Relaxed structures from a DFT study of Rh on Ge's site in Ge (Fd-3m)

They can include metastable forms and reference structures, such as a clean host or a free molecule. Learned potentials proposed many of the starting structures, and made any amorphous part.

A periodic cell (Ge215Rh, net moment 1 μB), relaxed in HSE06:
216
Lattice="-16.9712 0.0001 0 -0.0001 16.9732 0 0 0 -16.9735" pbc="T T T"
Ge -16.364 11.936 -16.364
Ge -16.268 0.706 -16.27
Ge -10.619 0.705 -16.269
Ge -4.948 0.709 -16.266
Ge -13.444 3.546 -16.27
Ge -7.779 3.537 -16.265
Ge -2.12 3.543 -16.268
Ge -16.275 6.397 -16.277
Ge -10.609 6.366 -16.268
Ge -4.945 6.375 -16.259
Ge -13.438 9.192 -16.272
Ge -7.78 9.196 -16.265
Ge -10.609 12.022 -16.27
Ge -4.959 12.028 -16.254
Ge -13.456 14.831 -16.273
Ge -2.126 14.848 -16.262
Ge -7.783 14.857 -16.265
Ge -2.164 9.297 -16.223
Ge -12.031 2.125 -14.857
Ge -6.365 2.121 -14.852
Ge -0.708 2.124 -14.855
Ge -9.198 4.948 -14.853
Ge -14.861 4.971 -14.863
Ge -3.537 4.953 -14.851
Ge -12.023 7.78 -14.855
Ge -0.726 7.812 -14.866
Ge -14.887 10.597 -14.888
Ge -9.195 10.61 -14.853
Ge -12.028 13.434 -14.858
Ge -0.718 13.402 -14.88
Ge -14.858 16.257 -14.86
Ge -9.2 16.27 -14.853
Ge -6.372 7.778 -14.847
Ge -3.6 10.622 -14.787
Ge -6.374 13.445 -14.848
Ge -3.538 16.267 -14.85
Ge -13.46 12.022 -13.462
Ge -16.271 14.831 -13.457
Ge -13.443 0.704 -13.445
Ge -7.782 0.708 -13.437
Ge -2.122 0.709 -13.44
Ge -16.267 3.546 -13.446
Ge -10.613 3.533 -13.44
Ge -4.951 3.536 -13.436
Ge -13.439 6.368 -13.441
Ge -7.785 6.361 -13.436
Ge -2.128 6.375 -13.442
Ge -16.27 9.192 -13.439
Ge -10.61 9.195 -13.441
Ge -4.99 9.183 -13.398
Ge -7.784 12.024 -13.435
Ge -2.134 12.028 -13.428
Ge -10.614 14.852 -13.441
Ge -4.952 14.854 -13.435
Ge -14.855 2.125 -12.033
Ge -9.195 2.123 -12.023
Ge -3.536 2.121 -12.022
Ge -12.025 4.95 -12.027
Ge -6.366 4.951 -12.021
Ge -0.71 4.956 -12.027
Ge -14.852 7.78 -12.025
Ge -9.197 7.78 -12.023
Ge -3.54 7.778 -12.015
Ge -12.037 10.607 -12.038
Ge -6.386 10.615 -12.001
Ge -0.712 10.61 -12.025
Ge -14.856 13.434 -12.03
Ge -9.198 13.439 -12.024
Ge -3.54 13.446 -12.013
Ge -12.026 16.268 -12.027
Ge -6.367 16.267 -12.02
Ge -0.711 16.256 -12.035
Ge -16.266 0.705 -10.62
Ge -10.608 0.706 -10.61
Ge -4.95 0.708 -10.605
Ge -13.438 3.533 -10.614
Ge -7.78 3.536 -10.607
Ge -2.122 3.536 -10.608
Ge -16.266 6.366 -10.61
Ge -10.61 6.363 -10.611
Ge -4.951 6.361 -10.602
Ge -13.439 9.195 -10.612
Ge -7.789 9.191 -10.598
Ge -2.122 9.195 -10.607
Ge -16.268 12.023 -10.61
Ge -10.615 12.023 -10.617
Ge -4.952 12.024 -10.603
Ge -13.439 14.852 -10.616
Ge -7.78 14.85 -10.607
Ge -2.123 14.857 -10.603
Ge -12.022 2.123 -9.196
Ge -6.364 2.123 -9.191
Ge -0.707 2.117 -9.194
Ge -14.851 4.948 -9.199
Ge -3.535 4.948 -9.189
Ge -9.193 4.952 -9.194
Ge -12.021 7.78 -9.198
Ge -6.364 7.78 -9.19
Ge -0.707 7.78 -9.194
Ge -14.851 10.61 -9.196
Ge -9.193 10.612 -9.194
Ge -3.535 10.61 -9.191
Ge -12.023 13.439 -9.2
Ge -6.363 13.439 -9.188
Ge -0.707 13.439 -9.194
Ge -14.851 16.27 -9.202
Ge -9.193 16.267 -9.194
Ge -3.535 16.27 -9.186
Ge -13.435 0.708 -7.783
Ge -7.777 0.706 -7.778
Ge -2.119 0.705 -7.768
Ge -16.263 3.536 -7.78
Ge -10.606 3.536 -7.781
Ge -4.948 3.533 -7.774
Ge -13.435 6.361 -7.786
Ge -7.776 6.363 -7.777
Ge -2.119 6.365 -7.778
Ge -16.263 9.196 -7.781
Ge -10.597 9.191 -7.79
Ge -4.947 9.195 -7.776
Ge -13.434 12.025 -7.785
Ge -7.77 12.023 -7.771
Ge -2.118 12.022 -7.778
Ge -16.263 14.857 -7.784
Ge -10.605 14.85 -7.781
Ge -4.947 14.852 -7.772
Ge -14.849 2.121 -6.366
Ge -9.19 2.123 -6.365
Ge -3.531 2.125 -6.355
Ge -12.02 4.951 -6.367
Ge -6.36 4.95 -6.361
Ge -0.705 4.956 -6.361
Ge -14.845 7.778 -6.373
Ge -9.188 7.78 -6.365
Ge -3.533 7.78 -6.363
Ge -11.999 10.615 -6.387
Ge -0.703 10.61 -6.363
Ge -14.846 13.446 -6.375
Ge -9.187 13.439 -6.363
Ge -3.529 13.434 -6.358
Ge -12.019 16.267 -6.368
Ge -6.36 16.268 -6.361
Ge -0.703 16.256 -6.353
Ge -6.349 10.607 -6.35
Ge -10.604 0.708 -4.951
Ge -13.434 3.536 -4.952
Ge -10.6 6.361 -4.951
Ge -13.396 9.183 -4.99
Ge -16.252 12.028 -4.96
Ge -10.602 12.024 -4.952
Ge -13.433 14.854 -4.953
Ge -16.264 0.709 -4.948
Ge -4.943 0.704 -4.943
Ge -7.773 3.533 -4.948
Ge -2.118 3.546 -4.942
Ge -16.257 6.375 -4.946
Ge -4.947 6.368 -4.947
Ge -7.775 9.195 -4.947
Ge -2.116 9.192 -4.949
Ge -4.925 12.022 -4.926
Ge -2.115 14.831 -4.931
Ge -7.771 14.852 -4.947
Ge -14.786 10.622 -3.601
Ge -12.02 2.121 -3.536
Ge -6.354 2.125 -3.531
Ge -0.706 2.124 -3.533
Ge -9.187 4.948 -3.535
Ge -14.849 4.953 -3.537
Ge -3.525 4.971 -3.525
Ge -12.013 7.779 -3.541
Ge -6.362 7.78 -3.533
Ge -0.688 7.812 -3.522
Ge -9.19 10.61 -3.535
Ge -3.499 10.597 -3.499
Ge -12.012 13.445 -3.54
Ge -6.357 13.434 -3.53
Ge -0.696 13.402 -3.507
Ge -14.848 16.267 -3.538
Ge -9.185 16.27 -3.535
Ge -3.528 16.257 -3.528
Ge -16.222 9.297 -2.166
Ge -13.438 0.709 -2.122
Ge -7.766 0.705 -2.119
Ge -2.117 0.706 -2.118
Ge -16.266 3.543 -2.12
Ge -10.607 3.537 -2.123
Ge -4.941 3.546 -2.118
Ge -13.44 6.375 -2.129
Ge -7.777 6.366 -2.12
Ge -2.111 6.397 -2.111
Ge -10.605 9.196 -2.122
Ge -4.948 9.192 -2.116
Ge -13.427 12.028 -2.134
Ge -7.777 12.022 -2.118
Ge -16.26 14.848 -2.126
Ge -4.93 14.831 -2.115
Ge -10.602 14.857 -2.123
Ge -2.022 11.935 -2.023
Ge -14.853 2.124 -0.708
Ge -9.193 2.117 -0.707
Ge -3.532 2.124 -0.706
Ge -12.026 4.956 -0.71
Ge -6.36 4.956 -0.705
Ge -0.707 4.963 -0.707
Ge -14.865 7.813 -0.727
Ge -9.193 7.78 -0.707
Ge -3.521 7.813 -0.688
Rh -0.707 10.471 -0.707
Ge -12.023 10.61 -0.712
Ge -6.362 10.61 -0.703
Ge -14.879 13.401 -0.718
Ge -9.193 13.439 -0.707
Ge -3.506 13.401 -0.696
Ge -12.034 16.256 -0.711
Ge -6.352 16.256 -0.703
Ge -0.707 16.257 -0.707

A periodic cell (Ge215Rh, charge +1), relaxed in HSE06:
216
Lattice="-16.9712 0.0001 0 -0.0001 16.9732 0 0 0 -16.9735" pbc="T T T"
Ge -16.265 0.709 -16.267
Ge -10.61 0.704 -16.266
Ge -4.949 0.708 -16.267
Ge -13.436 3.536 -16.267
Ge -7.774 3.54 -16.266
Ge -2.12 3.535 -16.267
Ge -16.262 6.358 -16.264
Ge -10.606 6.366 -16.267
Ge -4.942 6.373 -16.259
Ge -13.429 9.192 -16.265
Ge -7.78 9.195 -16.267
Ge -2.081 9.234 -16.306
Ge -16.302 11.984 -16.304
Ge -10.605 12.022 -16.267
Ge -4.957 12.024 -16.264
Ge -13.443 14.844 -16.259
Ge -7.779 14.851 -16.267
Ge -2.123 14.858 -16.265
Ge -12.021 2.122 -14.852
Ge -6.364 2.122 -14.852
Ge -0.707 2.122 -14.852
Ge -3.533 4.95 -14.854
Ge -9.192 4.951 -14.852
Ge -6.365 7.782 -14.854
Ge -0.691 7.79 -14.863
Ge -14.86 10.591 -14.862
Ge -9.193 10.608 -14.852
Ge -3.525 10.624 -14.863
Ge -12.02 13.435 -14.854
Ge -0.724 13.427 -14.862
Ge -14.852 16.267 -14.854
Ge -9.193 16.266 -14.853
Ge -14.846 4.947 -14.848
Ge -12.018 7.775 -14.848
Ge -6.368 13.441 -14.848
Ge -3.54 16.269 -14.848
Ge -13.435 0.707 -13.437
Ge -7.779 0.708 -13.437
Ge -2.121 0.708 -13.438
Ge -16.265 3.535 -13.438
Ge -10.606 3.536 -13.437
Ge -4.95 3.536 -13.437
Ge -13.435 6.364 -13.436
Ge -7.778 6.365 -13.437
Ge -2.128 6.373 -13.445
Ge -16.262 9.192 -13.43
Ge -10.606 9.195 -13.438
Ge -4.942 9.187 -13.445
Ge -13.443 12.03 -13.445
Ge -7.78 12.022 -13.438
Ge -2.124 12.024 -13.43
Ge -16.256 14.844 -13.445
Ge -10.607 14.852 -13.437
Ge -4.951 14.852 -13.436
Ge -14.85 2.121 -12.023
Ge -9.193 2.122 -12.023
Ge -3.535 2.122 -12.023
Ge -12.02 4.95 -12.022
Ge -6.364 4.951 -12.023
Ge -0.702 4.957 -12.03
Ge -14.846 7.775 -12.019
Ge -9.192 7.78 -12.023
Ge -3.533 7.782 -12.022
Ge -12.028 10.604 -12.029
Ge -6.357 10.613 -12.03
Ge -0.707 10.608 -12.022
Ge -14.852 13.435 -12.022
Ge -9.193 13.437 -12.023
Ge -3.54 13.441 -12.019
Ge -12.021 16.266 -12.023
Ge -6.365 16.267 -12.022
Ge -0.711 16.26 -12.029
Ge -16.263 0.704 -10.612
Ge -10.607 0.708 -10.608
Ge -4.95 0.708 -10.608
Ge -13.436 3.536 -10.608
Ge -7.779 3.536 -10.608
Ge -2.122 3.54 -10.612
Ge -16.265 6.366 -10.607
Ge -10.606 6.365 -10.608
Ge -4.95 6.365 -10.609
Ge -13.436 9.195 -10.608
Ge -7.775 9.193 -10.612
Ge -2.12 9.195 -10.607
Ge -16.265 12.022 -10.607
Ge -10.611 12.023 -10.612
Ge -4.949 12.022 -10.607
Ge -13.435 14.852 -10.609
Ge -7.779 14.852 -10.608
Ge -2.12 14.851 -10.608
Ge -12.021 2.122 -9.194
Ge -6.364 2.122 -9.194
Ge -0.707 2.122 -9.194
Ge -14.85 4.95 -9.193
Ge -9.193 4.951 -9.194
Ge -3.535 4.951 -9.194
Ge -12.021 7.78 -9.194
Ge -6.364 7.78 -9.194
Ge -0.707 7.78 -9.194
Ge -14.85 10.608 -9.194
Ge -9.192 10.608 -9.194
Ge -3.535 10.608 -9.194
Ge -12.021 13.437 -9.194
Ge -6.364 13.437 -9.193
Ge -0.707 13.437 -9.194
Ge -14.85 16.266 -9.194
Ge -9.193 16.266 -9.194
Ge -3.535 16.266 -9.194
Ge -13.436 0.708 -7.78
Ge -7.779 0.708 -7.78
Ge -2.122 0.704 -7.776
Ge -16.263 3.54 -7.776
Ge -10.607 3.536 -7.78
Ge -4.95 3.536 -7.78
Ge -13.435 6.365 -7.779
Ge -7.779 6.365 -7.78
Ge -2.121 6.366 -7.78
Ge -16.265 9.195 -7.781
Ge -10.61 9.193 -7.776
Ge -4.949 9.195 -7.78
Ge -13.436 12.022 -7.78
Ge -7.775 12.023 -7.776
Ge -2.12 12.022 -7.781
Ge -16.265 14.851 -7.78
Ge -10.606 14.852 -7.78
Ge -4.95 14.852 -7.779
Ge -14.85 2.122 -6.365
Ge -9.193 2.122 -6.365
Ge -3.535 2.122 -6.365
Ge -6.365 4.95 -6.366
Ge -12.021 4.951 -6.365
Ge -0.711 4.957 -6.359
Ge -14.852 7.782 -6.366
Ge -9.193 7.78 -6.365
Ge -3.54 7.775 -6.369
Ge -12.027 10.613 -6.359
Ge -6.358 10.604 -6.359
Ge -0.707 10.609 -6.366
Ge -14.846 13.441 -6.368
Ge -9.193 13.437 -6.365
Ge -3.533 13.435 -6.366
Ge -12.02 16.267 -6.366
Ge -6.364 16.266 -6.365
Ge -0.703 16.26 -6.359
Ge -10.606 0.708 -4.951
Ge -4.95 0.707 -4.951
Ge -13.435 3.537 -4.951
Ge -7.779 3.536 -4.95
Ge -2.12 3.535 -4.95
Ge -10.607 6.365 -4.951
Ge -4.951 6.364 -4.951
Ge -7.779 9.195 -4.95
Ge -2.123 9.192 -4.957
Ge -16.262 12.025 -4.957
Ge -13.434 14.853 -4.952
Ge -7.778 14.852 -4.951
Ge -16.265 0.708 -4.95
Ge -16.256 6.373 -4.943
Ge -13.443 9.187 -4.943
Ge -10.606 12.022 -4.95
Ge -4.942 12.03 -4.943
Ge -2.128 14.844 -4.943
Ge -12.021 2.122 -3.536
Ge -6.364 2.121 -3.535
Ge -0.707 2.121 -3.536
Ge -14.852 4.949 -3.534
Ge -3.54 4.946 -3.54
Ge -9.193 4.95 -3.535
Ge -12.02 7.782 -3.534
Ge -6.368 7.775 -3.54
Ge -0.724 7.789 -3.526
Ge -14.86 10.625 -3.526
Ge -9.193 10.608 -3.536
Ge -3.526 10.591 -3.526
Ge -12.018 13.441 -3.54
Ge -6.365 13.435 -3.534
Ge -0.691 13.427 -3.526
Ge -14.846 16.27 -3.54
Ge -9.193 16.266 -3.536
Ge -3.533 16.267 -3.534
Ge -13.436 0.708 -2.121
Ge -7.775 0.704 -2.122
Ge -2.12 0.709 -2.121
Ge -16.265 3.534 -2.121
Ge -10.611 3.54 -2.122
Ge -4.949 3.535 -2.121
Ge -13.443 6.373 -2.129
Ge -7.78 6.366 -2.121
Ge -2.124 6.358 -2.123
Ge -16.303 9.232 -2.083
Ge -10.605 9.195 -2.121
Ge -4.957 9.192 -2.123
Ge -13.429 12.025 -2.124
Ge -7.78 12.022 -2.121
Ge -2.084 11.984 -2.083
Ge -4.942 14.844 -2.129
Ge -16.262 14.858 -2.124
Ge -10.606 14.851 -2.121
Ge -14.85 2.122 -0.707
Ge -9.192 2.122 -0.707
Ge -3.535 2.122 -0.707
Ge -0.707 4.949 -0.707
Ge -12.028 4.957 -0.703
Ge -6.357 4.957 -0.712
Ge -14.86 7.789 -0.69
Ge -9.193 7.78 -0.707
Ge -3.525 7.79 -0.723
Ge -12.02 10.609 -0.707
Ge -6.366 10.608 -0.707
Rh -0.706 10.609 -0.708
Ge -14.86 13.427 -0.724
Ge -9.193 13.437 -0.707
Ge -3.526 13.427 -0.69
Ge -12.027 16.26 -0.711
Ge -6.358 16.26 -0.703
Ge -0.707 16.267 -0.707

A periodic cell (Ge215Rh, charge -1), relaxed in HSE06:
216
Lattice="-16.9712 0.0001 0 -0.0001 16.9732 0 0 0 -16.9735" pbc="T T T"
Ge -16.43 11.859 -16.429
Ge -16.264 0.703 -16.274
Ge -10.609 0.685 -16.272
Ge -4.951 0.704 -16.27
Ge -13.424 3.527 -16.264
Ge -7.781 3.534 -16.266
Ge -2.12 3.535 -16.265
Ge -10.606 6.371 -16.266
Ge -4.935 6.373 -16.262
Ge -13.455 9.188 -16.26
Ge -7.763 9.198 -16.27
Ge -10.613 12.016 -16.274
Ge -4.873 11.999 -16.291
Ge -13.476 14.816 -16.288
Ge -7.758 14.834 -16.272
Ge -2.126 14.842 -16.281
Ge -16.254 6.353 -16.243
Ge -1.919 9.082 -16.152
Ge -12.013 2.107 -14.854
Ge -6.371 2.112 -14.854
Ge -0.704 2.118 -14.854
Ge -9.195 4.95 -14.852
Ge -12.024 7.782 -14.854
Ge -3.47 10.548 -14.878
Ge -14.922 10.605 -14.908
Ge -9.188 10.607 -14.86
Ge -12.042 13.424 -14.866
Ge -6.318 13.411 -14.879
Ge -0.718 13.378 -14.911
Ge -9.187 16.245 -14.862
Ge -14.855 16.252 -14.863
Ge -3.532 16.26 -14.862
Ge -14.835 4.935 -14.848
Ge -3.541 4.937 -14.843
Ge -6.359 7.776 -14.848
Ge -0.689 7.637 -14.709
Ge -13.476 12.002 -13.474
Ge -7.758 12.018 -13.456
Ge -16.273 14.812 -13.478
Ge -10.616 14.837 -13.453
Ge -13.437 0.694 -13.445
Ge -7.785 0.696 -13.442
Ge -2.121 0.701 -13.444
Ge -16.26 3.528 -13.434
Ge -10.607 3.531 -13.437
Ge -4.958 3.524 -13.437
Ge -2.141 6.279 -13.351
Ge -13.431 6.362 -13.434
Ge -7.779 6.364 -13.436
Ge -16.253 9.17 -13.424
Ge -10.606 9.194 -13.443
Ge -4.936 9.189 -13.444
Ge -2.126 12.009 -13.447
Ge -4.943 14.845 -13.445
Ge -14.846 2.112 -12.027
Ge -9.191 2.117 -12.024
Ge -3.535 2.114 -12.024
Ge -12.02 4.947 -12.019
Ge -6.365 4.948 -12.021
Ge -0.699 4.902 -11.974
Ge -14.835 7.776 -12.006
Ge -9.195 7.78 -12.022
Ge -3.541 7.771 -12.009
Ge -12.038 10.606 -12.044
Ge -6.359 10.6 -12.027
Ge -0.705 10.6 -12.029
Ge -14.855 13.427 -12.038
Ge -9.187 13.428 -12.045
Ge -3.532 13.428 -12.029
Ge -0.707 16.243 -12.046
Ge -12.018 16.258 -12.032
Ge -6.364 16.257 -12.033
Ge -16.265 0.696 -10.621
Ge -10.61 0.705 -10.612
Ge -4.954 0.702 -10.615
Ge -13.439 3.534 -10.606
Ge -7.779 3.535 -10.607
Ge -2.126 3.514 -10.586
Ge -16.26 6.362 -10.599
Ge -10.607 6.365 -10.603
Ge -4.958 6.365 -10.596
Ge -13.424 9.192 -10.599
Ge -7.782 9.194 -10.606
Ge -2.12 9.192 -10.607
Ge -16.264 12.016 -10.613
Ge -10.609 12.018 -10.631
Ge -4.951 12.02 -10.613
Ge -13.437 14.845 -10.623
Ge -7.785 14.847 -10.621
Ge -2.121 14.846 -10.616
Ge -12.021 2.122 -9.194
Ge -6.361 2.122 -9.194
Ge -0.7 2.122 -9.194
Ge -14.846 4.955 -9.183
Ge -9.191 4.952 -9.189
Ge -3.535 4.952 -9.186
Ge -12.013 7.782 -9.178
Ge -6.371 7.782 -9.184
Ge -0.704 7.782 -9.189
Ge -14.846 10.609 -9.194
Ge -9.204 10.609 -9.194
Ge -3.535 10.609 -9.194
Ge -12.013 13.436 -9.21
Ge -6.371 13.436 -9.205
Ge -0.704 13.436 -9.199
Ge -14.846 16.263 -9.205
Ge -9.192 16.266 -9.199
Ge -3.535 16.266 -9.203
Ge -13.439 0.71 -7.782
Ge -7.779 0.71 -7.782
Ge -2.126 0.731 -7.803
Ge -16.265 3.549 -7.767
Ge -10.61 3.54 -7.777
Ge -4.954 3.543 -7.773
Ge -13.437 6.373 -7.765
Ge -7.785 6.37 -7.768
Ge -2.121 6.372 -7.773
Ge -16.264 9.202 -7.775
Ge -10.609 9.2 -7.757
Ge -4.951 9.198 -7.776
Ge -13.424 12.026 -7.79
Ge -7.782 12.024 -7.783
Ge -2.12 12.025 -7.781
Ge -16.261 14.856 -7.789
Ge -10.607 14.853 -7.786
Ge -4.958 14.853 -7.793
Ge -14.846 2.133 -6.362
Ge -9.191 2.127 -6.364
Ge -3.535 2.131 -6.365
Ge -12.017 4.96 -6.357
Ge -6.364 4.961 -6.356
Ge -14.855 7.791 -6.35
Ge -3.532 7.79 -6.359
Ge -6.359 10.618 -6.361
Ge -0.705 10.618 -6.359
Ge -14.835 13.442 -6.382
Ge -9.196 13.438 -6.367
Ge -3.541 13.447 -6.38
Ge -12.02 16.271 -6.369
Ge -6.365 16.269 -6.368
Ge -0.699 16.315 -6.414
Ge -0.707 4.975 -6.342
Ge -9.187 7.79 -6.344
Ge -12.038 10.612 -6.344
Ge -16.26 0.717 -4.955
Ge -10.607 0.714 -4.952
Ge -4.958 0.721 -4.952
Ge -16.253 12.048 -4.964
Ge -13.431 14.856 -4.954
Ge -7.779 14.854 -4.952
Ge -2.141 14.939 -5.038
Ge -7.785 3.549 -4.946
Ge -2.121 3.544 -4.944
Ge -13.437 3.551 -4.944
Ge -16.273 6.406 -4.911
Ge -10.616 6.381 -4.935
Ge -4.942 6.373 -4.943
Ge -13.476 9.216 -4.915
Ge -7.758 9.2 -4.932
Ge -2.126 9.209 -4.941
Ge -10.606 12.024 -4.946
Ge -4.936 12.028 -4.944
Ge -0.689 13.58 -3.679
Ge -12.013 2.138 -3.534
Ge -6.371 2.133 -3.534
Ge -0.704 2.127 -3.534
Ge -14.855 4.966 -3.525
Ge -9.187 4.973 -3.527
Ge -3.532 4.958 -3.526
Ge -12.042 7.794 -3.522
Ge -6.318 7.807 -3.51
Ge -0.718 7.84 -3.477
Ge -14.922 10.613 -3.48
Ge -9.188 10.611 -3.529
Ge -3.47 10.67 -3.511
Ge -12.024 13.436 -3.535
Ge -6.359 13.442 -3.54
Ge -14.835 16.283 -3.54
Ge -9.195 16.268 -3.537
Ge -3.541 16.281 -3.546
Ge -1.919 12.136 -2.237
Ge -13.424 0.718 -2.125
Ge -7.781 0.71 -2.123
Ge -2.12 0.709 -2.124
Ge -16.264 3.542 -2.115
Ge -4.951 3.541 -2.118
Ge -10.609 3.559 -2.117
Ge -13.476 6.403 -2.1
Ge -7.758 6.384 -2.116
Ge -2.125 6.376 -2.107
Ge -10.613 9.202 -2.115
Ge -4.873 9.219 -2.098
Ge -13.455 12.03 -2.128
Ge -7.763 12.02 -2.119
Ge -10.606 14.847 -2.123
Ge -4.935 14.845 -2.127
Ge -16.254 14.865 -2.146
Ge -16.43 9.359 -1.959
Ge -3.469 13.411 -0.769
Ge -14.846 2.122 -0.708
Ge -9.203 2.122 -0.708
Ge -3.535 2.122 -0.708
Ge -12.039 4.973 -0.704
Ge -6.358 4.956 -0.698
Ge -0.705 4.958 -0.699
Ge -14.923 7.838 -0.704
Ge -9.188 7.788 -0.706
Ge -12.043 10.609 -0.707
Ge -6.334 10.609 -0.707
Rh -1.015 10.609 -0.707
Ge -14.923 13.381 -0.711
Ge -9.188 13.43 -0.709
Ge -12.039 16.245 -0.711
Ge -6.358 16.262 -0.717
Ge -0.705 16.26 -0.716
Ge -3.469 7.807 -0.646
